Relaxed surfaces of VAl38N39 (P31m)

Miller indices refer to the conventional cell with roughly a = 5.4 Å, c = 32.7 Å. A slab's termination, or an adsorbate's site, needn't be the most stable one. Unless it was free, the lattice is the bulk crystal's, which may come from another functional.

A (0001) slab (38 Al, 39 N and 1 V atoms, net moment 0.8 μB), relaxed in r2SCAN with the first 54 atoms held:
78
Lattice="5.3689 0 0 -2.6845 4.6496 0 0 0 45.403" pbc="T T F"
N 3.574 0 12.341
N 0.897 1.554 12.341
N -1.787 3.095 12.341
Al 0 0 12.944
Al 2.684 1.55 12.955
Al 0 3.1 12.955
N 0 0 14.846
N 2.684 1.55 14.852
N 0 3.1 14.852
Al 1.789 0 15.472
Al -0.894 1.549 15.472
Al 1.79 3.101 15.472
N 1.789 0 17.37
N -0.895 1.55 17.37
N 1.79 3.1 17.37
Al 3.579 0 17.991
Al 0.895 1.55 17.991
Al -1.79 3.1 17.991
N 3.579 0 19.889
N 0.895 1.55 19.889
N -1.79 3.1 19.889
Al 0 0 20.51
Al 2.684 1.55 20.51
Al 0 3.1 20.51
N 0 0 22.409
N 2.684 1.55 22.409
N 0 3.1 22.409
Al 1.79 0 23.029
Al -0.895 1.55 23.029
Al 1.79 3.1 23.029
N 1.79 0 24.928
N -0.895 1.55 24.928
N 1.79 3.1 24.928
Al 3.579 0 25.549
Al 0.895 1.55 25.549
Al -1.79 3.1 25.549
N 3.579 0 27.447
N 0.895 1.55 27.447
N -1.79 3.1 27.447
Al 0 0 28.068
Al 2.684 1.55 28.068
Al 0 3.1 28.068
N 0 0 29.967
N 2.684 1.55 29.966
N 0 3.1 29.966
Al 1.79 0 30.587
Al -0.895 1.55 30.587
Al 1.789 3.099 30.587
N 1.791 0 32.486
N -0.895 1.551 32.486
N 1.789 3.099 32.486
Al 3.581 0 33.107
Al 0.894 1.548 33.107
Al -1.791 3.102 33.107
N 3.641 0 7.535
N 0.864 1.497 7.535
N -1.82 3.153 7.535
V 0 0 7.915
Al 2.684 1.55 7.955
Al 0 3.1 7.955
N 0 0 9.868
N 2.684 1.55 9.871
N 0 3.1 9.871
Al 3.564 0 10.443
Al 0.902 1.563 10.443
Al -1.782 3.087 10.443
N 3.58 0 35.016
N 0.894 1.549 35.016
N -1.79 3.1 35.016
Al 0 0 35.624
Al 2.684 1.55 35.622
Al 0 3.1 35.622
N 0 0 37.532
N 2.684 1.55 37.531
N 0 3.1 37.531
Al 3.58 0 38.165
Al 0.895 1.55 38.165
Al -1.79 3.1 38.165
